Relaxed point defects in FeP4 (P21/c)

Each is one defect in a periodic cell, named by the atoms that it adds and removes. Nearby atoms may have rearranged, and its site needn't be the most stable one. Unless it was free, the lattice is the bulk crystal's, which may come from another functional.

One interstitial Fe atom (Fe25P96, charge +4), loosely relaxed in r2SCAN:
121
Lattice="7.8293 0 6.8511 10.6312 0 -6.8582 0 13.6413 0" pbc="T T T"
Fe 10.626 0 -6.855
Fe 9.796 9.141 -6.035
P 10.102 3.753 -5.934
P 11.553 12.116 -5.495
P 9.375 0.738 -5.151
P 11.157 7.547 -5.147
P 8.983 5.274 -4.781
P 8.531 8.276 -4.428
P 13.097 8.282 -4.412
P 10.441 10.576 -4.353
Fe 10.758 2.319 -4.257
P 8.328 12.887 -3.923
P 12.926 12.911 -3.903
P 7.64 3.819 -3.661
P 12.25 3.826 -3.65
Fe 5.324 6.81 -3.423
Fe 9.927 6.814 -3.434
P 7.613 9.804 -3.213
P 12.19 9.81 -3.185
P 6.923 0.772 -2.963
P 11.532 0.78 -2.942
Fe 4.499 11.317 -2.581
Fe 9.111 11.336 -2.61
Fe 13.725 11.328 -2.598
P 4.799 3.062 -2.504
P 9.411 3.071 -2.517
P 14.019 3.07 -2.509
P 6.718 5.338 -2.436
P 11.323 5.352 -2.439
P 6.276 8.312 -2.102
P 10.864 8.339 -2.084
P 15.47 8.374 -2.102
P 4.088 6.093 -1.711
P 8.689 6.055 -1.734
P 13.286 6.086 -1.726
P 5.861 12.938 -1.722
P 10.493 12.92 -1.717
P 15.11 12.921 -1.712
P 3.666 1.545 -1.355
P 8.295 1.554 -1.357
P 12.906 1.546 -1.349
P 7.854 12.275 -1.057
P 5.151 9.832 -0.964
P 3.21 12.185 -0.999
P 12.437 12.194 -0.99
P 17.062 12.187 -0.992
P 9.787 9.891 -0.943
P 14.368 9.885 -0.908
Fe 5.448 4.51 -0.819
Fe 10.063 4.497 -0.826
Fe 14.665 4.517 -0.837
P 7.658 7.533 -0.504
P 2.99 7.563 -0.474
P 12.246 7.576 -0.487
P 16.833 7.593 -0.486
P 2.314 2.992 -0.228
P 6.938 2.982 -0.224
P 11.556 2.982 -0.226
P 16.166 2.994 -0.235
Fe 4.607 0.003 -0.019
Fe 9.236 0.002 0.002
P 7.142 10.627 0.041
Fe 13.843 13.638 -0.005
P 11.534 10.647 0.225
P 2.259 10.678 0.227
P 16.132 10.657 0.223
P 6.252 6.043 0.467
P 10.849 6.035 0.476
P 1.585 6.056 0.49
P 15.437 6.059 0.476
Fe 8.419 9.107 0.819
Fe 13.021 9.125 0.82
P 8.712 3.737 0.913
P 13.325 3.746 0.909
P 4.085 3.754 0.918
Fe 3.733 9.157 0.85
P 1.39 1.468 0.994
P 6.004 1.462 0.993
P 10.63 1.46 0.998
P 15.247 1.464 0.986
P 10.187 12.107 1.346
P 14.784 12.101 1.346
Fe 5.924 9.682 1.436
P 5.471 12.132 1.385
P 3.353 0.743 1.702
P 7.957 0.721 1.703
P 12.587 0.728 1.707
P 5.143 7.507 1.697
P 9.821 7.511 1.732
P 14.399 7.542 1.712
P 7.589 5.243 2.086
P 2.957 5.265 2.076
P 12.216 5.264 2.076
P 11.766 8.276 2.431
P 7.276 8.264 2.468
P 9.085 10.589 2.516
P 13.677 10.565 2.503
P 4.233 10.69 2.47
Fe 4.737 2.318 2.599
Fe 9.348 2.307 2.6
Fe 13.967 2.31 2.589
P 11.545 12.879 2.95
P 6.901 12.885 2.954
P 6.226 3.824 3.206
P 10.863 3.812 3.184
Fe 3.908 6.852 3.408
Fe 8.528 6.799 3.473
P 6.251 9.83 3.67
P 10.833 9.799 3.654
P 5.514 0.777 3.909
P 10.128 0.757 3.903
P 7.998 3.068 4.347
Fe 7.686 11.32 4.252
P 9.975 5.331 4.436
P 5.296 5.359 4.419
P 9.475 8.367 4.798
P 7.233 6.099 5.15
P 9.083 12.918 5.151
P 6.887 1.544 5.51
P 8.333 9.891 5.945
Fe 8.652 4.533 5.999

One interstitial Fe atom (Fe25P96, charge -2), loosely relaxed in r2SCAN:
121
Lattice="7.8293 0 6.8511 10.6312 0 -6.8582 0 13.6413 0" pbc="T T T"
Fe 9.794 9.138 -6.034
P 10.106 3.747 -5.929
P 11.574 12.109 -5.514
P 9.375 0.72 -5.156
P 11.191 7.552 -5.139
P 8.978 5.266 -4.771
P 8.527 8.278 -4.423
P 13.156 8.29 -4.428
P 10.454 10.573 -4.358
Fe 10.76 2.297 -4.265
P 8.316 12.871 -3.921
P 12.941 12.884 -3.919
P 7.627 3.82 -3.651
P 12.28 3.825 -3.683
Fe 9.939 6.814 -3.436
P 7.592 9.807 -3.217
P 12.215 9.81 -3.21
P 6.914 0.751 -2.96
P 11.543 0.757 -2.951
Fe 4.482 11.323 -2.623
Fe 9.095 11.325 -2.618
Fe 13.712 11.33 -2.618
P 9.415 3.034 -2.548
P 4.783 3.082 -2.509
P 14.034 3.066 -2.51
P 11.356 5.342 -2.477
P 6.711 5.358 -2.424
P 6.253 8.354 -2.077
P 10.855 8.357 -2.08
P 15.485 8.369 -2.089
P 4.055 6.098 -1.714
P 8.691 6.076 -1.711
P 13.307 6.091 -1.748
P 5.863 12.912 -1.727
P 10.488 12.906 -1.716
P 15.109 12.909 -1.721
P 8.282 1.538 -1.369
P 12.934 1.514 -1.358
P 3.677 1.551 -1.353
Fe 10.195 4.343 -0.954
P 3.222 12.185 -1.01
P 7.823 12.189 -1.012
P 12.448 12.17 -1.004
P 17.065 12.184 -1.007
P 5.136 9.898 -0.933
P 9.726 9.886 -0.912
P 14.36 9.884 -0.932
Fe 5.442 4.505 -0.82
Fe 14.677 4.501 -0.821
P 3.022 7.601 -0.477
P 12.233 7.559 -0.502
P 16.829 7.58 -0.464
P 7.604 7.624 -0.436
P 11.598 2.936 -0.249
P 2.329 2.994 -0.219
P 6.956 2.997 -0.235
P 16.17 2.983 -0.225
Fe 0.002 0.001 -0.002
Fe 4.612 0.013 -0.012
Fe 9.231 13.639 -0.01
Fe 13.861 13.621 -0.011
P 11.509 10.644 0.21
P 2.293 10.675 0.227
P 6.884 10.684 0.215
P 16.133 10.652 0.206
P 10.932 5.936 0.386
Fe 8.849 5.893 0.469
P 1.617 6.067 0.491
P 6.239 6.082 0.499
P 15.428 6.058 0.493
P 8.777 3.738 0.838
Fe 13 9.12 0.805
Fe 3.783 9.158 0.826
Fe 8.356 9.23 0.845
P 13.335 3.722 0.926
P 4.113 3.756 0.91
P 1.402 1.463 0.991
P 6.019 1.476 0.982
P 10.64 1.452 0.989
P 15.243 1.453 0.992
P 5.546 12.124 1.333
P 10.166 12.104 1.343
P 14.78 12.088 1.332
P 3.364 0.738 1.702
P 7.977 0.742 1.694
P 12.594 0.713 1.701
P 14.38 7.546 1.722
P 5.156 7.577 1.713
P 9.63 7.566 1.749
P 3.003 5.277 2.072
P 12.206 5.256 2.061
P 7.531 5.439 2.18
P 11.679 8.238 2.38
P 7.116 8.332 2.45
P 4.433 10.594 2.494
P 9.045 10.599 2.512
P 13.662 10.559 2.486
Fe 4.759 2.323 2.602
Fe 9.367 2.32 2.595
Fe 13.973 2.303 2.594
P 6.928 12.893 2.933
P 11.545 12.875 2.933
P 6.271 3.851 3.185
P 10.835 3.852 3.203
Fe 3.926 6.825 3.426
Fe 13.13 6.817 3.414
Fe 8.479 6.921 3.566
P 10.816 9.802 3.629
P 6.188 9.843 3.65
P 5.53 0.77 3.905
P 10.139 0.773 3.898
Fe 7.7 11.35 4.247
P 8.012 3.08 4.347
P 5.316 5.353 4.431
P 9.904 5.394 4.432
P 9.468 8.406 4.804
P 9.09 12.922 5.137
P 7.254 6.104 5.194
P 6.9 1.546 5.507
P 8.358 9.916 5.943
Fe 8.658 4.508 6.053

One interstitial Fe atom (Fe25P96, charge -4), loosely relaxed in r2SCAN:
121
Lattice="7.8293 0 6.8511 10.6312 0 -6.8582 0 13.6413 0" pbc="T T T"
Fe 9.795 9.128 -6.042
P 10.108 3.761 -5.937
P 11.567 12.1 -5.52
P 9.382 0.732 -5.137
P 11.178 7.547 -5.142
P 8.967 5.277 -4.765
P 8.532 8.279 -4.427
P 13.147 8.283 -4.437
P 10.448 10.576 -4.357
Fe 10.807 2.347 -4.293
P 8.312 12.911 -3.88
P 12.934 12.884 -3.905
P 12.261 3.838 -3.653
P 7.641 3.821 -3.626
Fe 5.311 6.821 -3.425
Fe 9.928 6.828 -3.428
P 7.613 9.808 -3.208
P 12.221 9.813 -3.222
P 11.552 0.768 -2.959
P 6.908 0.793 -2.895
P 9.456 3.076 -2.584
Fe 4.496 11.303 -2.6
Fe 9.106 11.311 -2.607
Fe 13.723 11.314 -2.625
P 14.017 3.07 -2.49
P 4.864 3.048 -2.423
P 6.68 5.341 -2.398
P 11.337 5.37 -2.445
P 6.257 8.352 -2.083
P 10.878 8.366 -2.085
P 15.494 8.361 -2.102
P 8.721 1.223 -1.721
P 4.026 6.109 -1.72
P 8.667 6.069 -1.719
P 13.298 6.1 -1.717
P 5.866 12.915 -1.684
P 10.482 12.925 -1.701
P 15.103 12.907 -1.716
P 3.683 1.517 -1.322
P 12.914 1.527 -1.345
P 3.207 12.148 -1.005
P 7.842 12.173 -0.979
P 12.463 12.169 -1.009
P 17.064 12.176 -1.015
Fe 10.123 4.517 -0.863
P 5.146 9.879 -0.921
P 9.775 9.893 -0.918
P 14.374 9.876 -0.941
Fe 14.673 4.515 -0.812
Fe 5.357 4.587 -0.761
P 6.641 2.832 -0.492
P 2.991 7.588 -0.493
P 7.63 7.566 -0.48
P 12.246 7.581 -0.485
P 16.84 7.576 -0.486
P 2.324 2.984 -0.224
P 11.573 2.978 -0.21
P 16.17 2.983 -0.22
Fe 4.561 13.586 0.026
Fe 13.856 13.629 0
Fe 8.615 2.268 0.124
Fe 9.299 13.503 0.102
P 2.278 10.637 0.21
P 6.907 10.644 0.217
P 11.553 10.641 0.229
P 16.134 10.647 0.201
P 10.835 6.036 0.495
P 1.598 6.06 0.486
P 6.201 6.058 0.512
P 15.465 6.059 0.484
Fe 3.777 9.13 0.814
Fe 8.408 9.127 0.816
Fe 13.031 9.125 0.808
P 4.079 3.77 0.938
P 13.333 3.757 0.931
P 10.63 1.437 1.02
P 1.4 1.454 0.983
P 5.896 1.461 0.959
P 15.25 1.459 1.003
P 8.949 4.036 1.148
P 5.547 12.096 1.347
P 14.816 12.093 1.343
P 10.197 12.066 1.379
P 7.933 0.835 1.62
P 3.352 0.719 1.709
P 12.62 0.717 1.728
P 9.778 7.536 1.722
P 14.402 7.533 1.72
P 5.169 7.568 1.714
P 2.96 5.282 2.092
P 7.545 5.322 2.127
P 12.2 5.259 2.101
P 7.128 8.305 2.426
P 11.748 8.276 2.419
P 4.436 10.571 2.488
P 9.071 10.557 2.515
P 13.68 10.565 2.495
Fe 4.703 2.314 2.627
Fe 13.985 2.323 2.589
Fe 9.392 2.312 2.673
P 6.915 12.888 2.925
P 11.567 12.861 2.962
P 6.225 3.826 3.197
P 10.884 3.802 3.244
Fe 3.918 6.825 3.423
Fe 8.495 6.853 3.447
P 6.197 9.828 3.629
P 10.832 9.798 3.654
P 5.516 0.747 3.893
P 10.151 0.745 3.914
Fe 7.687 11.318 4.241
P 8.008 3.063 4.349
P 5.303 5.35 4.433
P 9.909 5.365 4.407
P 9.46 8.366 4.771
P 7.265 6.095 5.144
P 9.088 12.894 5.135
P 6.884 1.542 5.508
P 8.342 9.884 5.918
Fe 8.646 4.513 6.033
Fe 7.83 13.633 6.844

One interstitial Fe atom (Fe25P96, charge +3, atomic moments summing to 1 μB), loosely relaxed in r2SCAN:
121
Lattice="7.8293 0 6.8511 10.6312 0 -6.8582 0 13.6413 0" pbc="T T T"
Fe 9.798 9.14 -6.046
P 10.107 3.765 -5.932
P 11.565 12.113 -5.52
P 9.379 0.743 -5.158
P 11.179 7.549 -5.149
P 8.993 5.289 -4.776
P 8.538 8.286 -4.432
P 13.14 8.281 -4.441
P 10.456 10.576 -4.372
Fe 10.759 2.323 -4.258
P 8.333 12.897 -3.924
P 12.942 12.888 -3.925
P 7.646 3.848 -3.654
P 12.251 3.838 -3.655
Fe 5.326 6.822 -3.43
Fe 9.932 6.832 -3.432
P 7.615 9.818 -3.216
P 12.223 9.817 -3.223
P 6.927 0.778 -2.953
P 11.549 0.784 -2.963
Fe 4.487 11.325 -2.609
Fe 13.724 11.331 -2.629
Fe 9.122 11.356 -2.599
P 4.787 3.072 -2.512
P 9.412 3.086 -2.517
P 14.016 3.086 -2.507
P 6.718 5.364 -2.424
P 11.328 5.366 -2.438
P 6.264 8.364 -2.09
P 10.882 8.361 -2.1
P 15.469 8.354 -2.088
P 4.059 6.088 -1.726
P 8.688 6.097 -1.722
P 13.292 6.094 -1.729
P 5.852 12.935 -1.713
P 10.516 12.928 -1.735
P 15.092 12.915 -1.713
P 3.66 1.554 -1.356
P 8.287 1.571 -1.37
P 12.914 1.551 -1.353
P 5.083 9.866 -0.953
P 9.773 9.893 -0.953
P 3.209 12.181 -1.011
P 7.808 12.167 -1.036
P 12.471 12.178 -1.024
P 17.056 12.19 -1
P 14.369 9.89 -0.938
Fe 5.443 4.508 -0.826
Fe 10.062 4.518 -0.828
Fe 14.674 4.518 -0.829
P 3.005 7.554 -0.472
P 7.626 7.571 -0.477
P 12.25 7.583 -0.496
P 16.856 7.581 -0.498
P 2.316 2.996 -0.225
P 6.932 2.995 -0.229
P 11.572 3.015 -0.242
P 16.171 3.008 -0.218
Fe 4.602 0.007 -0.014
Fe 9.265 0.029 -0.019
Fe 13.847 0 -0.004
P 6.874 10.612 0.175
P 11.551 10.638 0.187
P 16.135 10.648 0.204
P 2.284 10.66 0.215
P 1.595 6.049 0.488
P 6.216 6.049 0.484
P 10.841 6.064 0.468
P 15.453 6.065 0.475
Fe 3.784 9.134 0.803
Fe 13.021 9.137 0.811
Fe 8.408 9.189 0.84
P 4.085 3.757 0.915
P 8.704 3.757 0.904
P 13.332 3.765 0.916
P 1.388 1.47 0.989
P 5.98 1.464 0.976
P 10.665 1.496 0.985
P 15.245 1.472 0.989
P 10.349 12.216 1.236
P 14.794 12.106 1.336
P 5.488 12.135 1.352
Fe 8.22 11.935 1.478
P 3.347 0.745 1.702
P 7.929 0.74 1.724
P 12.621 0.757 1.703
P 5.159 7.541 1.697
P 9.805 7.543 1.72
P 14.408 7.552 1.707
P 2.968 5.274 2.081
P 7.586 5.269 2.081
P 12.204 5.278 2.074
P 7.106 8.272 2.433
P 11.771 8.273 2.414
P 4.41 10.554 2.483
P 13.681 10.578 2.492
Fe 4.735 2.318 2.605
Fe 9.356 2.29 2.567
Fe 13.977 2.325 2.602
P 8.998 10.338 2.689
P 11.571 12.905 2.945
P 6.813 12.895 3.004
P 6.236 3.83 3.2
P 10.845 3.833 3.193
Fe 3.912 6.824 3.417
Fe 8.527 6.827 3.417
P 6.157 9.794 3.637
P 10.871 9.768 3.678
P 10.131 0.761 3.895
P 5.47 0.82 3.953
Fe 7.691 11.304 4.209
P 8.003 3.068 4.347
P 5.312 5.358 4.42
P 9.922 5.356 4.419
P 9.474 8.335 4.795
P 7.273 6.091 5.13
P 9.081 12.908 5.125
P 6.883 1.56 5.518
P 8.348 9.875 5.945
Fe 8.656 4.509 6.023
Fe 7.828 13.639 6.837

One interstitial Fe atom (Fe25P96, charge +1, atomic moments summing to 3 μB), relaxed in r2SCAN:
121
Lattice="7.8293 0 6.8511 10.6312 0 -6.8582 0 13.6413 0" pbc="T T T"
Fe 9.802 9.135 -6.05
P 10.104 3.763 -5.924
P 11.571 12.109 -5.523
P 9.376 0.739 -5.156
P 11.182 7.551 -5.146
P 8.988 5.286 -4.77
P 8.539 8.286 -4.437
P 13.147 8.281 -4.441
P 10.461 10.575 -4.371
Fe 10.759 2.32 -4.251
P 8.329 12.889 -3.924
P 12.945 12.887 -3.928
P 7.64 3.84 -3.649
P 12.249 3.835 -3.648
Fe 9.93 6.829 -3.432
P 7.612 9.812 -3.222
P 12.227 9.814 -3.228
P 6.922 0.773 -2.953
P 11.545 0.771 -2.959
Fe 4.494 11.326 -2.612
Fe 9.115 11.335 -2.627
Fe 13.722 11.33 -2.632
P 4.788 3.073 -2.505
P 9.406 3.079 -2.509
P 14.014 3.082 -2.501
P 6.71 5.359 -2.429
P 11.323 5.364 -2.432
P 6.258 8.36 -2.098
P 10.881 8.367 -2.097
P 15.478 8.36 -2.097
P 4.058 6.087 -1.724
P 8.676 6.092 -1.724
P 13.29 6.091 -1.725
P 5.864 12.928 -1.709
P 10.503 12.918 -1.734
P 15.093 12.917 -1.712
P 3.665 1.551 -1.351
P 8.286 1.56 -1.358
P 12.904 1.549 -1.349
P 5.097 9.87 -0.951
P 3.215 12.184 -1.013
P 7.831 12.173 -1.044
P 12.468 12.183 -1.028
P 17.06 12.188 -1.007
P 9.769 9.891 -0.943
P 14.374 9.892 -0.944
Fe 5.441 4.51 -0.82
Fe 10.058 4.514 -0.824
Fe 14.675 4.516 -0.822
P 3.007 7.562 -0.48
P 7.624 7.573 -0.494
P 12.247 7.582 -0.497
P 16.855 7.583 -0.499
P 2.315 2.995 -0.222
P 6.931 2.997 -0.223
P 11.56 3.005 -0.227
P 16.169 3.005 -0.212
Fe 4.605 0.014 -0.012
Fe 9.265 0.037 -0.036
Fe 13.844 0.005 -0.005
P 6.898 10.592 0.153
P 11.549 10.644 0.183
P 2.289 10.66 0.21
P 16.138 10.654 0.203
P 1.597 6.054 0.489
P 6.215 6.057 0.481
P 10.839 6.06 0.475
P 15.452 6.065 0.477
Fe 3.779 9.13 0.801
Fe 8.404 9.129 0.815
Fe 13.024 9.134 0.803
P 4.083 3.758 0.919
P 8.702 3.759 0.918
P 13.325 3.761 0.918
P 1.388 1.469 0.994
P 5.993 1.47 0.989
P 10.636 1.487 0.995
P 15.24 1.471 0.994
P 14.788 12.105 1.331
P 10.326 12.168 1.28
Fe 8.153 11.967 1.445
P 5.505 12.134 1.355
P 3.351 0.746 1.702
P 7.956 0.762 1.713
P 12.606 0.758 1.705
P 5.161 7.544 1.704
P 9.795 7.539 1.714
P 14.406 7.551 1.707
P 2.967 5.275 2.085
P 7.585 5.276 2.082
P 12.205 5.277 2.077
P 7.122 8.273 2.421
P 11.765 8.275 2.408
P 4.425 10.557 2.482
P 13.678 10.575 2.486
Fe 4.736 2.326 2.61
Fe 9.36 2.318 2.599
Fe 13.974 2.325 2.601
P 9.043 10.393 2.625
P 11.574 12.905 2.945
P 6.825 12.902 3.008
P 6.234 3.838 3.207
P 10.852 3.836 3.203
Fe 3.911 6.819 3.42
Fe 8.531 6.821 3.423
Fe 13.149 6.82 3.417
P 6.181 9.796 3.632
P 10.872 9.783 3.666
P 10.13 0.764 3.898
P 5.477 0.82 3.953
Fe 7.685 11.302 4.227
P 7.999 3.074 4.351
P 5.308 5.362 4.425
P 9.921 5.356 4.425
P 9.48 8.348 4.782
P 7.272 6.093 5.132
P 9.081 12.909 5.127
P 6.882 1.563 5.523
P 8.351 9.882 5.932
Fe 8.651 4.511 6.033
Fe 7.827 0.002 6.842

One interstitial Fe atom (Fe25P96, charge -1, atomic moments summing to 1.1 μB), relaxed in r2SCAN:
121
Lattice="7.8293 0 6.8511 10.6312 0 -6.8582 0 13.6413 0" pbc="T T T"
Fe 9.802 9.132 -6.043
P 10.105 3.75 -5.927
P 11.572 12.099 -5.52
P 9.376 0.725 -5.15
P 11.187 7.547 -5.142
P 8.985 5.271 -4.765
P 8.536 8.283 -4.425
P 13.153 8.286 -4.438
P 10.456 10.57 -4.363
Fe 10.764 2.305 -4.257
P 8.321 12.876 -3.92
P 12.94 12.878 -3.923
P 12.269 3.829 -3.669
P 7.634 3.83 -3.642
Fe 9.942 6.817 -3.427
P 7.598 9.818 -3.224
P 12.219 9.808 -3.216
P 6.919 0.759 -2.956
P 11.541 0.757 -2.951
Fe 4.485 11.333 -2.621
Fe 9.101 11.329 -2.62
Fe 13.714 11.327 -2.62
P 9.412 3.05 -2.527
P 4.788 3.071 -2.505
P 14.02 3.064 -2.503
P 11.346 5.35 -2.457
P 6.713 5.364 -2.414
P 6.241 8.375 -2.09
P 10.864 8.361 -2.079
P 15.487 8.366 -2.098
P 4.053 6.09 -1.722
P 8.675 6.11 -1.688
P 13.307 6.091 -1.743
P 5.866 12.921 -1.723
P 10.489 12.91 -1.716
P 15.106 12.903 -1.718
P 8.286 1.541 -1.361
P 12.921 1.522 -1.352
P 3.674 1.546 -1.35
P 3.219 12.184 -1.01
P 7.827 12.193 -1.016
P 12.452 12.176 -1.007
P 17.066 12.175 -1.011
Fe 10.16 4.395 -0.903
P 5.13 9.905 -0.937
P 9.738 9.9 -0.924
P 14.368 9.885 -0.938
Fe 5.441 4.502 -0.825
Fe 14.676 4.503 -0.815
P 3.012 7.589 -0.493
P 12.25 7.567 -0.503
P 16.848 7.581 -0.488
P 7.598 7.651 -0.478
P 2.325 2.99 -0.219
P 6.951 2.995 -0.228
P 11.583 2.953 -0.235
P 16.17 2.983 -0.22
Fe 4.608 0.012 -0.009
Fe 9.231 0 -0.008
Fe 13.857 13.63 -0.01
Fe 18.457 13.635 -0.006
P 16.136 10.649 0.205
P 2.29 10.66 0.211
P 6.885 10.691 0.209
P 11.518 10.652 0.206
P 10.945 5.955 0.427
P 1.61 6.062 0.481
P 6.228 6.06 0.496
P 15.444 6.058 0.487
Fe 8.813 5.992 0.607
Fe 3.781 9.147 0.809
Fe 13.013 9.128 0.802
Fe 8.373 9.234 0.826
P 4.102 3.75 0.917
P 8.746 3.739 0.898
P 13.338 3.727 0.927
P 1.395 1.46 0.992
P 6.014 1.472 0.99
P 10.635 1.454 0.994
P 15.244 1.456 0.996
P 5.544 12.12 1.332
P 10.173 12.111 1.339
P 14.785 12.097 1.329
P 3.355 0.734 1.702
P 7.973 0.737 1.699
P 12.597 0.724 1.703
P 5.157 7.564 1.7
P 14.397 7.551 1.714
P 9.72 7.654 1.722
P 2.991 5.274 2.072
P 12.221 5.254 2.077
P 7.464 5.305 2.182
P 7.113 8.32 2.411
P 11.733 8.272 2.4
P 4.434 10.583 2.488
P 9.048 10.606 2.501
P 13.67 10.573 2.482
Fe 4.747 2.311 2.612
Fe 9.366 2.309 2.608
Fe 13.978 2.31 2.601
P 6.924 12.887 2.933
P 11.546 12.882 2.932
P 6.227 3.797 3.241
P 10.848 3.833 3.205
Fe 3.923 6.82 3.419
Fe 13.139 6.824 3.42
Fe 8.491 6.854 3.443
P 6.195 9.826 3.639
P 10.823 9.819 3.628
P 5.523 0.758 3.911
P 10.138 0.763 3.904
Fe 7.701 11.34 4.236
P 8.007 3.057 4.359
P 5.301 5.352 4.435
P 9.911 5.37 4.411
P 9.471 8.382 4.76
P 9.085 12.916 5.139
P 7.265 6.09 5.15
P 6.894 1.532 5.517
P 8.355 9.899 5.919
Fe 8.655 4.509 6.036

One interstitial Fe atom (Fe25P96, charge -3, atomic moments summing to 0.9 μB), loosely relaxed in r2SCAN:
121
Lattice="7.8293 0 6.8511 10.6312 0 -6.8582 0 13.6413 0" pbc="T T T"
Fe 9.795 9.128 -6.042
P 10.11 3.759 -5.936
P 11.57 12.097 -5.521
P 9.381 0.725 -5.145
P 11.181 7.549 -5.144
P 8.97 5.271 -4.762
P 8.533 8.276 -4.429
P 13.149 8.282 -4.437
P 10.452 10.571 -4.362
Fe 10.803 2.338 -4.288
P 8.305 12.883 -3.908
P 12.939 12.877 -3.914
P 12.264 3.837 -3.653
P 7.639 3.813 -3.624
Fe 9.932 6.822 -3.429
P 7.613 9.803 -3.211
P 12.222 9.81 -3.224
P 11.555 0.763 -2.961
P 6.916 0.78 -2.914
P 9.469 3.062 -2.584
Fe 4.501 11.306 -2.603
Fe 9.109 11.311 -2.616
Fe 13.724 11.314 -2.623
P 14.019 3.07 -2.491
P 4.859 3.05 -2.426
P 6.68 5.336 -2.395
P 11.337 5.366 -2.443
P 6.259 8.351 -2.082
P 10.88 8.362 -2.085
P 15.494 8.361 -2.099
P 8.655 1.281 -1.66
P 4.024 6.114 -1.723
P 8.667 6.067 -1.718
P 13.296 6.098 -1.717
P 5.872 12.916 -1.689
P 10.499 12.903 -1.71
P 15.106 12.906 -1.719
P 3.686 1.519 -1.322
P 12.915 1.531 -1.343
P 3.21 12.15 -1.006
P 7.843 12.17 -0.993
P 12.466 12.165 -1.011
P 17.065 12.176 -1.016
Fe 10.122 4.503 -0.866
P 5.148 9.88 -0.923
P 9.769 9.887 -0.924
P 14.373 9.875 -0.941
Fe 14.674 4.514 -0.813
Fe 5.35 4.593 -0.759
P 6.626 2.854 -0.476
P 2.994 7.593 -0.494
P 7.631 7.563 -0.478
P 12.24 7.576 -0.483
P 16.844 7.576 -0.487
P 2.324 2.986 -0.223
P 11.581 2.978 -0.209
P 16.17 2.984 -0.221
Fe 4.57 13.587 0.023
Fe 13.855 13.627 -0.005
Fe 9.302 13.535 0.053
Fe 8.57 2.278 0.186
P 2.281 10.639 0.21
P 6.911 10.648 0.217
P 11.543 10.644 0.223
P 16.135 10.645 0.197
P 10.829 6.029 0.499
P 1.599 6.062 0.485
P 6.199 6.061 0.512
P 15.457 6.056 0.485
Fe 3.779 9.132 0.815
Fe 8.408 9.129 0.812
Fe 13.029 9.127 0.809
P 4.078 3.771 0.941
P 13.337 3.756 0.931
P 1.401 1.453 0.981
P 5.899 1.463 0.966
P 10.639 1.45 1.02
P 15.248 1.457 0.999
P 8.96 4.053 1.168
P 5.546 12.094 1.347
P 14.806 12.085 1.332
P 10.196 12.078 1.371
P 7.932 0.821 1.648
P 3.355 0.72 1.705
P 12.621 0.713 1.724
P 9.776 7.537 1.722
P 14.401 7.536 1.718
P 5.169 7.57 1.715
P 2.963 5.283 2.091
P 7.544 5.333 2.134
P 12.2 5.256 2.101
P 7.128 8.306 2.425
P 11.748 8.274 2.418
P 4.436 10.569 2.49
P 9.069 10.561 2.508
P 13.679 10.563 2.494
Fe 4.703 2.314 2.628
Fe 13.987 2.315 2.59
Fe 9.396 2.31 2.68
P 6.915 12.877 2.925
P 11.569 12.863 2.959
P 6.229 3.826 3.198
P 10.881 3.806 3.247
Fe 3.919 6.825 3.425
Fe 13.142 6.822 3.421
Fe 8.497 6.86 3.451
P 6.199 9.825 3.632
P 10.833 9.802 3.649
P 10.154 0.745 3.918
P 5.515 0.752 3.895
Fe 7.689 11.319 4.241
P 8.01 3.065 4.354
P 5.305 5.349 4.432
P 9.907 5.369 4.41
P 9.46 8.374 4.771
P 7.266 6.096 5.144
P 9.09 12.893 5.133
P 6.887 1.539 5.504
P 8.344 9.887 5.921
Fe 8.645 4.514 6.036
Fe 7.832 13.631 6.843
